Relaxed surfaces of Ti3O (R-3c)

Miller indices refer to the conventional cell with roughly a = 5.1 Å, c = 14.2 Å. A slab's termination, or an adsorbate's site, needn't be the most stable one. Unless it was free, the lattice is the bulk crystal's, which may come from another functional.

A (11-23) slab (20 O and 60 Ti atoms), relaxed in r2SCAN:
80
Lattice="8.8871 0 0 -2.9624 10.8273 0 0 0 25.9956" pbc="T T F"
O 5.932 4.547 7.494
O 0.037 2.383 8.24
Ti 6.062 6.285 8.27
O -1.474 7.856 8.29
Ti 4.531 0.889 8.429
Ti 7.456 0.898 8.418
Ti 1.505 0.98 8.421
Ti 7.425 3.808 8.51
Ti -0.024 6.409 8.467
Ti 3.031 6.357 8.491
Ti 1.386 3.864 8.747
Ti 4.531 3.893 8.665
Ti 2.973 9.316 8.708
Ti -0.091 9.303 8.757
Ti 5.979 9.307 8.823
O 2.969 0.324 9.618
O 1.451 5.711 9.616
Ti -0.049 2.163 10.478
Ti 3.014 2.176 10.536
Ti 5.941 2.22 10.527
Ti -1.518 7.615 10.522
Ti 1.501 7.584 10.547
Ti 4.402 7.602 10.58
O 4.444 3.646 10.716
O 2.953 9.053 10.749
Ti 2.937 5.055 10.89
Ti 5.874 5.139 10.918
Ti 1.481 10.488 10.901
Ti 4.38 10.535 10.944
Ti 0.002 5.075 10.953
Ti -1.418 10.54 10.967
O 7.406 1.557 11.864
O 5.912 6.957 11.86
Ti 4.414 3.407 12.773
Ti 7.445 3.393 12.781
Ti 2.925 8.807 12.795
Ti 5.956 8.817 12.752
Ti 1.487 3.425 12.857
Ti -0.005 8.837 12.87
O 0 4.863 12.998
O -1.481 10.277 12.998
Ti 0.005 0.89 13.125
Ti -1.487 6.301 13.139
Ti 2.931 0.909 13.244
Ti 5.963 0.919 13.201
Ti 1.442 6.333 13.215
Ti 4.473 6.32 13.222
O 2.976 2.769 14.135
O 1.481 8.169 14.131
Ti -0.002 4.651 15.042
Ti -1.545 10.013 15.029
Ti 3.013 4.588 15.077
Ti 5.95 4.671 15.105
Ti 1.545 10.019 15.052
Ti 4.444 10.065 15.094
O 5.934 0.674 15.247
O 4.443 6.081 15.279
Ti 4.485 2.124 15.415
Ti 7.386 2.142 15.448
Ti 1.518 2.111 15.474
Ti 2.946 7.506 15.469
Ti 0.049 7.563 15.517
Ti 5.873 7.55 15.459
O 7.436 4.015 16.38
O 5.918 9.402 16.378
Ti 0.091 0.423 17.239
Ti 2.908 0.419 17.173
Ti -1.386 5.862 17.249
Ti 5.914 0.41 17.288
Ti 4.356 5.833 17.331
Ti 0.024 3.318 17.529
Ti 5.856 3.369 17.505
Ti 1.462 5.918 17.486
Ti -1.505 8.746 17.575
Ti 1.432 8.829 17.578
Ti 4.357 8.837 17.566
O 1.474 1.87 17.706
Ti 2.825 3.441 17.725
O -0.037 7.343 17.756
O 2.955 5.179 18.501

A (11-23) slab (10 O and 30 Ti atoms), relaxed in r2SCAN with the first 16 atoms held:
40
Lattice="5.6126 0 0 2.3453 8.5721 0 0 0 25.0754" pbc="T T F"
Ti 3.498 0.536 10.529
Ti 4.301 3.473 10.529
Ti 5.039 6.299 10.593
O 3.267 5.249 10.739
Ti 0.691 1.389 10.948
Ti 1.495 4.198 10.885
Ti 2.233 7.024 10.948
O 6.074 7.552 11.868
Ti 3.498 5.143 12.788
Ti 4.301 8.08 12.788
Ti 2.694 2.334 12.852
O 0.922 1.283 12.998
Ti 4.762 0.233 13.144
Ti 5.5 3.059 13.207
Ti 6.304 5.996 13.207
O 3.728 3.587 14.127
O 2.833 6.919 7.504
O 3.315 0.69 8.274
Ti 6.834 7.556 8.325
Ti 5.06 1.715 8.447
Ti 5.917 4.645 8.511
Ti 3.919 8.165 8.532
Ti 3.072 5.404 8.676
Ti 2.245 2.369 8.752
O 6.1 2.942 9.614
Ti 1.141 1.172 15.035
Ti 1.961 4.121 15.05
Ti 2.697 6.942 15.133
O 6.526 5.89 15.268
Ti 4.735 4.864 15.42
Ti 3.951 2.056 15.495
Ti 5.504 7.682 15.478
O 3.722 8.222 16.399
Ti 5.98 2.921 17.225
Ti 5.215 0.22 17.256
Ti 6.796 5.821 17.307
Ti 2.398 0.929 17.569
Ti 3.156 3.785 17.556
Ti 3.881 6.606 17.637
O 4.173 1.959 17.721

A (01-12) slab (12 O and 36 Ti atoms), relaxed in r2SCAN:
48
Lattice="5.6126 0 0 0 10.262 0 0 0 26.0226" pbc="T T F"
Ti 0.212 1.032 7.604
Ti 3.046 1.62 7.62
Ti 4.978 8.731 8.703
Ti 2.188 9.462 8.685
Ti 5.002 3.399 8.767
Ti 2.191 4.173 8.825
O 3.246 7.73 8.969
O 0.441 5.13 9.063
O 0.443 0.036 9.317
O 3.254 2.575 9.383
Ti 4.244 6.05 9.616
Ti 1.444 6.83 9.682
Ti 4.26 0.865 9.993
Ti 1.461 1.714 9.96
Ti 3.455 8.468 11.021
Ti 0.615 4.347 11.125
Ti 0.726 9.452 11.143
Ti 3.516 3.391 11.248
Ti 2.685 5.975 12.279
Ti 5.499 6.794 12.346
Ti 2.708 0.9 12.527
Ti 5.501 1.717 12.495
O 3.722 7.674 12.896
O 0.922 0 13.011
O 0.922 5.131 13.011
O 3.734 2.588 13.126
Ti 1.956 8.545 13.528
Ti 4.748 9.362 13.496
Ti 1.957 3.468 13.676
Ti 4.772 4.287 13.743
Ti 3.94 6.871 14.774
Ti 1.118 0.81 14.88
Ti 1.229 5.915 14.897
Ti 4.002 1.794 15.002
Ti 3.196 9.397 16.029
Ti 0.383 8.548 16.063
Ti 0.4 3.432 16.34
Ti 3.213 4.212 16.407
O 4.202 7.687 16.639
O 1.401 10.226 16.706
O 1.403 5.132 16.96
O 4.21 2.531 17.054
Ti 5.265 6.089 17.198
Ti 5.269 0.8 17.338
Ti 2.478 1.531 17.319
Ti 2.454 6.863 17.255
Ti 4.411 8.642 18.403
Ti 1.632 9.23 18.418

A (10-10) slab (14 O and 42 Ti atoms), relaxed in r2SCAN:
56
Lattice="5.131 0 0 0 14.3014 0 0 0 23.67" pbc="T T F"
O 2.486 2.444 7.374
O 2.645 9.595 7.374
Ti 3.955 1.208 7.49
Ti 4.153 5.907 7.502
Ti 1.176 8.359 7.49
Ti 0.978 13.058 7.502
Ti 0.929 3.613 7.619
Ti 4.202 10.764 7.619
O 0.134 7.148 8.733
O 4.997 14.298 8.733
Ti 1.553 1.203 8.768
Ti 3.578 8.354 8.768
Ti 3.385 3.57 8.858
Ti 1.82 5.964 8.941
Ti 1.746 10.721 8.858
Ti 3.311 13.115 8.941
Ti 4.262 1.254 10.303
Ti 4.35 5.976 10.283
Ti 0.869 8.404 10.303
Ti 0.781 13.126 10.283
Ti 0.951 3.6 10.444
O 2.65 4.771 10.391
Ti 4.18 10.75 10.444
O 2.481 11.922 10.391
Ti 1.643 1.157 11.83
O 0 2.384 11.835
Ti 3.488 3.61 11.84
Ti 1.81 5.959 11.835
Ti 3.488 8.308 11.83
O 0 9.534 11.835
Ti 1.643 10.761 11.84
Ti 3.321 13.11 11.835
Ti 4.18 1.168 13.226
Ti 0.951 8.318 13.226
O 2.65 7.147 13.279
O 2.481 14.297 13.279
Ti 0.869 3.513 13.367
Ti 4.35 5.942 13.387
Ti 4.262 10.664 13.367
Ti 0.781 13.093 13.387
Ti 1.82 5.954 14.729
Ti 3.311 13.105 14.729
Ti 1.746 1.197 14.812
Ti 3.385 8.348 14.812
Ti 3.578 3.564 14.902
O 0.134 4.77 14.937
Ti 1.553 10.715 14.902
O 4.997 11.921 14.937
Ti 4.202 1.154 16.051
Ti 0.929 8.305 16.051
Ti 1.176 3.559 16.18
Ti 4.153 6.011 16.168
Ti 3.955 10.71 16.18
Ti 0.978 13.161 16.168
O 2.645 2.323 16.296
O 2.486 9.474 16.296

A (0001) slab (12 O and 36 Ti atoms), relaxed in r2SCAN:
48
Lattice="5.131 0 0 0 8.8871 0 0 0 29.0014" pbc="T T F"
O 5.121 8.877 7.544
Ti 0.912 1.389 8.465
Ti 0.777 7.401 8.523
Ti 3.502 0.071 8.564
Ti 0.841 4.47 8.577
Ti 3.441 2.993 8.674
Ti 3.397 5.92 8.67
O 2.552 1.474 9.745
O 0.01 5.93 9.757
Ti 4.25 1.512 10.926
Ti 1.664 2.919 10.884
Ti 4.318 4.449 10.917
Ti 1.69 5.966 10.906
Ti 4.255 7.374 10.92
Ti 1.754 8.879 10.903
O 5.124 2.969 12.109
O 2.567 7.397 12.11
Ti 0.811 1.479 13.303
Ti 3.446 3.002 13.322
Ti 0.879 4.398 13.315
Ti 3.372 5.931 13.325
Ti 0.877 7.447 13.31
Ti 3.441 8.844 13.311
O 0 0 14.501
O 2.565 4.444 14.501
Ti 1.69 0.043 15.691
Ti 4.254 1.44 15.692
Ti 1.759 2.956 15.677
Ti 4.252 4.489 15.686
Ti 1.685 5.885 15.68
Ti 4.32 7.408 15.699
O 2.564 1.49 16.891
O 0.007 5.918 16.892
Ti 3.377 0.008 18.099
Ti 0.876 1.513 18.081
Ti 3.441 2.921 18.096
Ti 0.813 4.439 18.084
Ti 3.467 5.969 18.117
Ti 0.881 7.375 18.075
O 5.121 2.958 19.244
O 2.579 7.413 19.257
Ti 1.734 2.967 20.332
Ti 1.69 5.894 20.327
Ti 4.29 4.417 20.424
Ti 1.629 8.816 20.437
Ti 4.354 1.486 20.478
Ti 4.218 7.499 20.536
O 0.01 0.01 21.458

A (11-26) slab (12 O and 36 Ti atoms), relaxed in r2SCAN:
48
Lattice="7.6045 0 0 -3.462 8.1851 0 0 0 24.0783" pbc="T T F"
O 4.255 3.377 7.468
Ti 2.259 4.045 7.507
Ti 1.058 6.938 7.537
O 0.436 3.363 7.642
Ti 3.534 1.436 7.661
Ti 6.205 2.709 7.878
Ti 4.868 5.203 8.107
Ti 3.547 8.126 8.166
Ti -0.094 4.786 9.021
Ti 1.095 2.078 9.103
Ti -1.227 7.475 9.164
O 4.46 6.714 9.362
O 0.64 6.663 9.496
Ti 3.809 3.153 9.653
Ti 2.555 5.906 9.688
Ti 4.835 0.386 9.765
Ti 6.417 2.662 10.845
Ti 4.113 8.162 10.847
Ti 5.157 5.467 10.918
O 0.716 1.901 11.13
O 4.532 1.915 11.122
Ti 2.611 1.153 11.432
Ti 1.421 3.812 11.527
Ti 0.281 6.495 11.471
Ti 5.222 0.657 12.608
Ti 4.082 3.341 12.551
Ti 2.893 5.999 12.647
O 4.788 5.252 12.949
O 0.972 5.238 12.956
Ti 0.347 1.685 13.16
Ti -0.914 4.491 13.233
Ti -2.072 7.176 13.232
Ti 0.668 6.766 14.313
Ti 2.948 1.246 14.39
Ti 1.694 3.999 14.425
O 4.863 0.49 14.582
O 1.044 0.438 14.716
Ti 3.268 7.863 14.914
Ti 4.408 5.074 14.975
Ti 5.598 2.366 15.057
Ti -1.506 7.212 15.912
Ti 0.636 1.949 15.971
Ti -0.702 4.444 16.201
O 5.067 3.79 16.436
Ti 1.969 5.716 16.417
Ti 4.446 0.214 16.541
Ti 3.244 3.108 16.571
O 1.249 3.775 16.611
